Relaxed structures from a DFT study of Si on Ge's site at the 30° Shockley partial in Ge (Fd-3m)

They can include metastable forms and reference structures, such as a clean host or a free molecule. Learned potentials proposed many of the starting structures, and made any amorphous part.

The defect in the dipole's cell (Ge575Si, charge -2), relaxed in r2SCAN:
576
Lattice="21.4749 -19.7064 0.976 20.3655 19.7064 -0.8394 0 0 16.0607" pbc="T T T"
Ge 12.515 9.423 -0.334
Ge 28.772 10.253 -0.278
Ge 17.225 6.145 -0.156
Ge 26.494 6.962 -0.192
Ge 26.473 9.412 -0.197
Ge 14.853 10.24 -0.207
Ge 14.882 12.71 -0.186
Ge 21.944 2.86 -0.051
Ge 17.281 3.686 -0.085
Ge 24.246 3.686 -0.082
Ge 24.189 6.14 -0.135
Ge 19.546 6.959 -0.128
Ge 19.527 9.418 -0.141
Ge 21.847 10.235 -0.139
Ge 21.855 12.693 -0.108
Ge 17.222 13.52 -0.116
Ge 24.17 13.514 -0.139
Ge 24.207 15.971 -0.069
Ge 17.284 15.982 -0.033
Ge 19.623 16.81 -0.011
Ge 19.747 -0.417 0.088
Ge 15.2 0.405 0.081
Ge 22.045 0.405 0.062
Ge 12.935 -0.431 0.168
Ge 12.971 -2.901 0.295
Ge 26.892 -2.863 0.256
Ge 29.332 -6.946 0.418
Ge 10.748 -6.301 0.463
Ge 31.666 -6.085 0.529
Ge 10.742 -3.895 0.464
Ge 31.674 -3.588 0.456
Ge 8.412 -7.024 0.586
Ge 6.143 -2.897 0.707
Ge 34.043 -2.834 0.896
Ge 6.2 -0.413 0.88
Ge 3.943 0.426 0.979
Ge 41.289 -0.425 1.112
Ge 39.003 0.417 1.174
Ge 4.228 2.885 1.192
Ge 6.595 3.685 1.27
Ge 34.268 -0.385 1.353
Ge 6.646 6.152 1.363
Ge 34.561 3.769 1.494
Ge 34.583 6.208 1.54
Ge 8.995 6.94 1.579
Ge 11.346 10.271 1.645
Ge 32.257 2.997 1.713
Ge 29.96 7.006 1.669
Ge 29.945 9.445 1.695
Ge 9.599 -0.652 1.801
Ge 11.436 2.808 1.759
Ge 13.754 3.669 1.845
Ge 13.711 6.135 1.753
Ge 27.668 6.154 1.801
Ge 16.039 6.96 1.836
Ge 16.03 9.425 1.814
Ge 25.315 10.227 1.822
Ge 25.316 12.677 1.848
Ge 18.461 2.863 1.945
Ge 25.421 2.866 1.923
Ge 20.772 3.681 1.947
Ge 27.713 3.701 1.852
Ge 20.713 6.137 1.888
Ge 23.026 6.955 1.875
Ge 23.004 9.41 1.864
Ge 18.359 10.239 1.864
Ge 18.377 12.701 1.894
Ge 20.703 13.519 1.91
Ge 30.093 -0.393 2
Ge 25.559 0.41 2.008
Ge 20.755 15.978 1.988
Ge 23.077 16.807 1.964
Ge 16.288 -0.42 2.141
Ge 23.257 -0.417 2.055
Ge 11.749 0.383 2.15
Ge 18.588 0.408 2.096
Ge 18.76 -16.817 2.19
Ge 21.082 -15.988 2.166
Ge 21.136 -13.529 2.244
Ge 21.07 -3.69 2.205
Ge 16.421 -2.876 2.228
Ge 23.381 -2.872 2.206
Ge 16.524 -12.687 2.307
Ge 23.462 -12.71 2.259
Ge 16.526 -10.238 2.332
Ge 23.48 -10.248 2.289
Ge 18.837 -9.42 2.29
Ge 25.809 -9.433 2.338
Ge 18.815 -6.965 2.278
Ge 25.801 -6.969 2.316
Ge 21.127 -6.146 2.265
Ge 14.129 -3.713 2.299
Ge 28.087 -3.678 2.307
Ge 14.174 -6.166 2.351
Ge 28.129 -6.144 2.399
Ge 9.583 -3.009 2.439
Ge 30.404 -2.817 2.392
Ge 32.242 0.641 2.354
Ge 30.493 -10.28 2.506
Ge 11.896 -9.461 2.457
Ge 11.883 -7.022 2.482
Ge 32.845 -6.949 2.572
Ge 7.257 -6.219 2.615
Ge 7.279 -3.78 2.66
Ge 35.193 -6.161 2.79
Ge 7.572 0.375 2.803
Ge 35.244 -3.695 2.883
Ge 37.611 -2.894 2.963
Ge 2.826 -0.427 2.98
Ge 0.541 0.416 3.042
Ge 37.894 -0.436 3.178
Ge 35.639 0.402 3.277
Ge 7.797 2.826 3.257
Ge 35.696 2.886 3.447
Ge 10.174 6.077 3.622
Ge 33.429 7.013 3.568
Ge 10.168 3.582 3.694
Ge 31.099 3.884 3.689
Ge 31.093 6.29 3.691
Ge 12.508 6.938 3.733
Ge 12.516 9.423 3.682
Ge 28.791 10.233 3.736
Ge 26.506 6.968 3.819
Ge 26.479 9.418 3.817
Ge 14.852 10.243 3.812
Ge 14.875 12.715 3.838
Ge 14.951 2.854 3.896
Ge 28.87 2.89 3.856
Ge 17.273 3.679 3.933
Ge 24.256 3.683 3.93
Ge 17.217 6.14 3.861
Ge 24.201 6.138 3.877
Ge 19.54 6.957 3.888
Ge 19.526 9.417 3.873
Ge 21.846 10.236 3.875
Ge 21.862 12.695 3.904
Ge 17.215 13.521 3.908
Ge 24.18 13.515 3.873
Ge 24.228 15.974 3.94
Ge 28.906 0.421 3.982
Ge 21.953 2.862 3.962
Ge 17.272 15.983 3.995
Ge 19.608 16.809 4.013
Ge 19.798 -0.414 4.09
Ge 26.641 -0.415 4.07
Ge 15.074 0.401 4.13
Ge 22.097 0.407 4.063
Ge 22.214 -16.82 4.165
Ge 17.631 -15.98 4.223
Ge 24.553 -15.991 4.186
Ge 17.595 -3.696 4.234
Ge 24.56 -3.696 4.237
Ge 19.897 -2.87 4.203
Ge 12.767 -0.459 4.246
Ge 17.67 -13.524 4.293
Ge 24.617 -13.53 4.269
Ge 19.984 -12.703 4.262
Ge 26.956 -12.717 4.337
Ge 19.993 -10.244 4.293
Ge 22.313 -9.427 4.294
Ge 15.347 -6.973 4.345
Ge 22.294 -6.969 4.281
Ge 24.616 -6.154 4.308
Ge 17.652 -6.149 4.288
Ge 12.973 -2.904 4.318
Ge 26.874 -2.863 4.275
Ge 13.069 -10.264 4.432
Ge 26.985 -10.247 4.358
Ge 15.367 -9.422 4.351
Ge 29.337 -6.949 4.432
Ge 29.324 -9.432 4.486
Ge 10.701 -6.173 4.488
Ge 31.674 -6.091 4.54
Ge 10.684 -3.711 4.496
Ge 31.69 -3.598 4.464
Ge 8.409 -7.026 4.603
Ge 6.186 -2.926 4.712
Ge 6.397 -0.46 4.825
Ge 34.078 -2.856 4.892
Ge 4.094 0.407 4.943
Ge 32.312 0.634 4.918
Ge 41.224 -0.426 5.177
Ge 4.25 2.876 5.195
Ge 34.451 -0.423 5.259
Ge 38.937 0.414 5.253
Ge 6.609 3.676 5.266
Ge 6.655 6.147 5.368
Ge 34.584 3.777 5.477
Ge 34.591 6.214 5.549
Ge 32.291 2.985 5.595
Ge 9.001 6.939 5.59
Ge 29.954 7.013 5.74
Ge 29.945 9.45 5.741
Ge 11.345 10.272 5.661
Ge 11.404 2.791 5.789
Ge 13.7 6.123 5.773
Ge 27.661 6.158 5.824
Ge 16.028 9.418 5.829
Ge 25.313 10.224 5.837
Ge 30.262 -0.37 5.908
Ge 25.415 2.867 5.948
Ge 13.736 3.651 5.866
Ge 27.705 3.705 5.862
Ge 20.716 6.138 5.899
Ge 16.032 6.952 5.853
Ge 23.029 6.954 5.884
Ge 23.003 9.408 5.877
Ge 18.359 10.234 5.879
Ge 18.382 12.695 5.907
Ge 25.31 12.673 5.868
Ge 20.708 13.517 5.922
Ge 18.466 2.863 5.956
Ge 20.776 3.681 5.959
Ge 20.765 15.977 5.996
Ge 23.089 16.808 5.97
Ge 16.326 -0.422 6.105
Ge 23.228 -0.418 6.107
Ge 18.616 0.409 6.076
Ge 25.519 0.412 6.078
Ge 18.749 -16.819 6.215
Ge 21.073 -15.987 6.189
Ge 21.066 -3.691 6.223
Ge 16.427 -2.877 6.235
Ge 23.375 -2.873 6.226
Ge 21.131 -13.527 6.263
Ge 16.53 -12.683 6.316
Ge 23.457 -12.705 6.278
Ge 16.527 -10.235 6.347
Ge 23.481 -10.243 6.305
Ge 18.838 -9.419 6.307
Ge 18.812 -6.965 6.298
Ge 25.808 -6.961 6.33
Ge 21.125 -6.147 6.283
Ge 14.136 -3.716 6.32
Ge 28.104 -3.661 6.316
Ge 11.578 0.359 6.273
Ge 11.897 -9.464 6.445
Ge 25.811 -9.427 6.355
Ge 11.888 -7.027 6.446
Ge 14.18 -6.169 6.359
Ge 28.14 -6.133 6.409
Ge 30.435 -2.801 6.393
Ge 30.494 -10.282 6.521
Ge 32.838 -6.948 6.593
Ge 7.249 -6.226 6.635
Ge 9.549 -2.998 6.588
Ge 7.256 -3.789 6.707
Ge 35.183 -6.155 6.816
Ge 35.228 -3.685 6.918
Ge 2.896 -0.424 6.937
Ge 7.387 0.412 6.928
Ge 37.587 -2.885 6.989
Ge 0.609 0.416 7.012
Ge 37.736 -0.416 7.247
Ge 9.527 -0.646 7.263
Ge 7.761 2.847 7.291
Ge 35.432 0.451 7.365
Ge 35.652 2.916 7.473
Ge 10.165 6.082 7.642
Ge 33.432 7.013 7.582
Ge 10.149 3.589 7.717
Ge 31.158 3.694 7.689
Ge 31.142 6.158 7.699
Ge 12.515 9.422 7.696
Ge 12.503 6.939 7.75
Ge 26.494 6.963 7.838
Ge 26.473 9.412 7.833
Ge 14.854 10.239 7.825
Ge 28.773 10.251 7.753
Ge 14.882 12.71 7.848
Ge 29.079 0.449 7.938
Ge 14.967 2.853 7.907
Ge 28.868 2.894 7.864
Ge 17.281 3.686 7.945
Ge 24.246 3.686 7.948
Ge 17.225 6.145 7.875
Ge 24.189 6.139 7.895
Ge 19.546 6.959 7.902
Ge 19.527 9.418 7.889
Ge 21.847 10.234 7.891
Ge 21.855 12.693 7.922
Ge 17.222 13.52 7.915
Ge 24.17 13.513 7.891
Ge 21.944 2.86 7.979
Ge 17.285 15.981 7.999
Ge 24.208 15.97 7.961
Ge 19.623 16.81 8.02
Ge 19.748 -0.417 8.119
Ge 26.771 -0.412 8.054
Ge 15.2 0.405 8.111
Ge 22.047 0.405 8.093
Ge 22.23 -16.819 8.172
Ge 17.61 -15.984 8.245
Ge 24.567 -15.992 8.19
Ge 24.568 -3.688 8.249
Ge 19.889 -2.871 8.22
Ge 12.935 -0.431 8.198
Ge 17.659 -13.525 8.311
Ge 24.624 -13.531 8.277
Ge 19.977 -12.705 8.281
Ge 26.964 -12.724 8.346
Ge 19.994 -10.246 8.309
Ge 22.314 -9.426 8.311
Ge 22.3 -6.966 8.295
Ge 17.64 -6.149 8.306
Ge 24.622 -6.149 8.322
Ge 17.587 -3.693 8.252
Ge 12.971 -2.901 8.326
Ge 26.89 -2.864 8.287
Ge 26.987 -10.252 8.372
Ge 13.051 -10.247 8.448
Ge 15.361 -9.429 8.367
Ge 15.335 -6.979 8.364
Ge 29.331 -6.947 8.449
Ge 29.324 -9.432 8.5
Ge 10.748 -6.302 8.493
Ge 10.742 -3.895 8.494
Ge 31.671 -3.591 8.488
Ge 8.412 -7.025 8.617
Ge 31.665 -6.087 8.56
Ge 6.143 -2.897 8.737
Ge 34.041 -2.833 8.926
Ge 6.2 -0.413 8.909
Ge 3.943 0.426 9.009
Ge 41.289 -0.425 9.146
Ge 39.002 0.417 9.21
Ge 4.228 2.885 9.222
Ge 6.595 3.685 9.301
Ge 34.261 -0.383 9.393
Ge 6.646 6.152 9.394
Ge 34.559 3.768 9.526
Ge 34.582 6.206 9.571
Ge 8.995 6.94 9.61
Ge 29.959 7.007 9.704
Ge 29.945 9.446 9.728
Ge 11.347 10.271 9.676
Ge 9.599 -0.652 9.831
Ge 11.436 2.808 9.789
Ge 32.256 2.992 9.751
Ge 13.711 6.134 9.784
Ge 27.667 6.156 9.832
Ge 16.03 9.424 9.845
Ge 13.754 3.669 9.875
Ge 27.71 3.703 9.882
Ge 20.713 6.137 9.918
Ge 16.039 6.96 9.866
Ge 23.026 6.955 9.905
Ge 23.004 9.41 9.894
Ge 18.359 10.239 9.894
Ge 25.315 10.228 9.852
Ge 18.377 12.7 9.925
Ge 25.316 12.677 9.878
Ge 20.703 13.519 9.94
Ge 30.094 -0.391 10.037
Ge 25.557 0.411 10.044
Ge 18.46 2.862 9.975
Ge 25.419 2.866 9.954
Ge 20.772 3.681 9.977
Ge 20.756 15.978 10.018
Ge 23.078 16.807 9.995
Ge 23.256 -0.417 10.088
Ge 18.587 0.408 10.126
Ge 18.762 -16.817 10.22
Ge 21.083 -15.988 10.196
Ge 21.069 -3.69 10.235
Ge 23.381 -2.872 10.238
Ge 16.288 -0.42 10.171
Ge 11.749 0.383 10.18
Ge 21.136 -13.529 10.275
Ge 16.524 -12.688 10.338
Ge 23.462 -12.71 10.29
Ge 23.48 -10.248 10.319
Ge 18.836 -9.42 10.32
Ge 18.814 -6.966 10.309
Ge 25.8 -6.969 10.347
Ge 21.127 -6.147 10.295
Ge 14.129 -3.713 10.329
Ge 28.087 -3.678 10.337
Ge 16.421 -2.876 10.259
Ge 16.525 -10.239 10.363
Ge 25.809 -9.433 10.368
Ge 14.174 -6.166 10.382
Ge 28.129 -6.144 10.429
Ge 30.404 -2.817 10.424
Ge 32.24 0.641 10.429
Ge 30.493 -10.28 10.537
Ge 11.896 -9.46 10.488
Ge 11.882 -7.021 10.513
Ge 9.583 -3.009 10.469
Ge 32.845 -6.949 10.603
Ge 7.257 -6.219 10.645
Ge 7.279 -3.78 10.69
Ge 35.192 -6.158 10.822
Ge 7.572 0.375 10.833
Ge 35.241 -3.689 10.915
Ge 37.61 -2.894 10.993
Ge 2.829 -0.427 11.01
Ge 0.543 0.416 11.072
Ge 37.89 -0.437 11.215
Ge 35.633 0.403 11.314
Ge 7.797 2.826 11.288
Ge 35.7 2.886 11.477
Ge 33.428 7.013 11.598
Ge 10.168 3.582 11.724
Ge 31.099 3.882 11.722
Ge 10.174 6.077 11.653
Ge 31.093 6.289 11.726
Ge 12.516 9.423 11.712
Ge 12.509 6.938 11.764
Ge 26.479 9.419 11.847
Ge 14.852 10.243 11.842
Ge 28.789 10.235 11.766
Ge 14.951 2.854 11.926
Ge 28.868 2.893 11.885
Ge 17.218 6.139 11.891
Ge 24.2 6.139 11.908
Ge 19.54 6.957 11.918
Ge 26.505 6.968 11.85
Ge 19.526 9.417 11.903
Ge 21.846 10.236 11.906
Ge 14.875 12.716 11.867
Ge 21.862 12.695 11.934
Ge 17.216 13.521 11.938
Ge 24.18 13.515 11.904
Ge 28.909 0.424 12.015
Ge 21.952 2.862 11.992
Ge 17.273 3.679 11.963
Ge 24.254 3.684 11.961
Ge 17.272 15.982 12.025
Ge 24.228 15.974 11.971
Ge 19.608 16.808 12.043
Ge 19.797 -0.414 12.12
Ge 26.644 -0.413 12.105
Ge 22.095 0.407 12.094
Ge 22.215 -16.819 12.195
Ge 24.553 -15.991 12.216
Ge 19.897 -2.87 12.233
Ge 15.073 0.401 12.161
Ge 17.634 -15.98 12.253
Ge 17.67 -13.523 12.324
Ge 24.617 -13.529 12.299
Ge 19.985 -12.702 12.293
Ge 19.993 -10.244 12.323
Ge 22.313 -9.427 12.325
Ge 22.294 -6.968 12.312
Ge 24.616 -6.153 12.339
Ge 17.651 -6.15 12.319
Ge 17.595 -3.696 12.264
Ge 24.561 -3.695 12.268
Ge 12.973 -2.904 12.349
Ge 26.875 -2.862 12.306
Ge 12.766 -0.458 12.276
Ge 26.956 -12.717 12.367
Ge 26.985 -10.247 12.389
Ge 15.367 -9.423 12.381
Ge 15.346 -6.973 12.376
Ge 13.068 -10.264 12.463
Ge 29.324 -9.432 12.517
Ge 29.336 -6.948 12.463
Ge 10.7 -6.173 12.518
Ge 10.684 -3.71 12.527
Ge 31.691 -3.601 12.494
Ge 8.409 -7.024 12.634
Ge 31.674 -6.093 12.57
Ge 6.186 -2.926 12.742
Ge 34.071 -2.845 12.921
Ge 6.398 -0.46 12.855
Si 32.306 0.644 12.943
Ge 4.096 0.407 12.973
Ge 41.226 -0.426 13.206
Ge 4.25 2.876 13.226
Ge 34.403 -0.398 13.285
Ge 38.941 0.415 13.283
Ge 6.61 3.677 13.296
Ge 6.656 6.147 13.398
Ge 34.581 3.769 13.504
Ge 32.292 2.951 13.615
Ge 34.586 6.207 13.579
Ge 9.001 6.939 13.62
Ge 11.346 10.273 13.692
Ge 11.404 2.791 13.82
Ge 13.7 6.123 13.804
Ge 29.953 7.016 13.771
Ge 29.944 9.453 13.77
Ge 30.299 -0.351 13.925
Ge 13.736 3.651 13.897
Ge 27.705 3.706 13.893
Ge 20.716 6.138 13.93
Ge 27.661 6.158 13.854
Ge 16.032 6.952 13.883
Ge 23.028 6.955 13.915
Ge 16.028 9.418 13.858
Ge 23.003 9.409 13.907
Ge 18.359 10.233 13.909
Ge 25.313 10.225 13.867
Ge 18.382 12.695 13.937
Ge 25.31 12.673 13.899
Ge 18.466 2.863 13.987
Ge 25.414 2.868 13.978
Ge 20.775 3.682 13.99
Ge 20.708 13.517 13.952
Ge 20.765 15.976 14.026
Ge 23.089 16.808 14
Ge 16.325 -0.422 14.136
Ge 23.226 -0.419 14.136
Ge 18.615 0.409 14.107
Ge 25.516 0.413 14.109
Ge 18.75 -16.818 14.246
Ge 21.074 -15.986 14.22
Ge 21.132 -13.526 14.293
Ge 16.527 -12.688 14.346
Ge 23.458 -12.703 14.308
Ge 23.482 -10.242 14.335
Ge 18.836 -9.42 14.337
Ge 18.811 -6.966 14.329
Ge 21.124 -6.148 14.314
Ge 21.065 -3.692 14.253
Ge 28.111 -3.653 14.346
Ge 16.427 -2.877 14.265
Ge 23.375 -2.873 14.256
Ge 11.578 0.36 14.304
Ge 16.525 -10.238 14.377
Ge 25.813 -9.425 14.385
Ge 25.811 -6.958 14.361
Ge 14.18 -6.168 14.39
Ge 28.143 -6.127 14.439
Ge 14.136 -3.716 14.35
Ge 30.443 -2.788 14.419
Ge 11.897 -9.463 14.475
Ge 11.887 -7.027 14.476
Ge 30.494 -10.281 14.552
Ge 32.839 -6.947 14.623
Ge 9.549 -2.997 14.619
Ge 7.249 -6.224 14.666
Ge 7.256 -3.788 14.738
Ge 35.183 -6.151 14.844
Ge 35.227 -3.68 14.945
Ge 37.587 -2.884 15.018
Ge 2.898 -0.424 14.967
Ge 0.612 0.416 15.041
Ge 7.387 0.412 14.958
Ge 9.527 -0.645 15.294
Ge 37.733 -0.415 15.27
Ge 7.761 2.847 15.322
Ge 35.429 0.451 15.384
Ge 35.652 2.914 15.503
Ge 33.432 7.011 15.611
Ge 10.149 3.589 15.748
Ge 31.162 3.69 15.709
Ge 10.165 6.082 15.672
Ge 31.142 6.154 15.724
Ge 12.503 6.939 15.78
Ge 14.967 2.853 15.937
Ge 28.871 2.893 15.893
Ge 29.087 0.448 15.957
Ge 26.776 -0.41 16.078
Ge 22.23 -16.818 16.203
Ge 24.567 -15.992 16.22
Ge 17.61 -15.984 16.274
Ge 17.659 -13.525 16.341
Ge 24.624 -13.53 16.307
Ge 19.977 -12.704 16.311
Ge 19.994 -10.246 16.339
Ge 22.314 -9.426 16.341
Ge 22.301 -6.966 16.325
Ge 17.64 -6.149 16.336
Ge 17.586 -3.694 16.282
Ge 24.569 -3.687 16.279
Ge 19.889 -2.872 16.251
Ge 26.964 -12.724 16.377
Ge 26.988 -10.251 16.402
Ge 15.361 -9.43 16.397
Ge 15.335 -6.979 16.394
Ge 24.623 -6.148 16.352
Ge 13.051 -10.248 16.478
Ge 29.324 -9.431 16.531
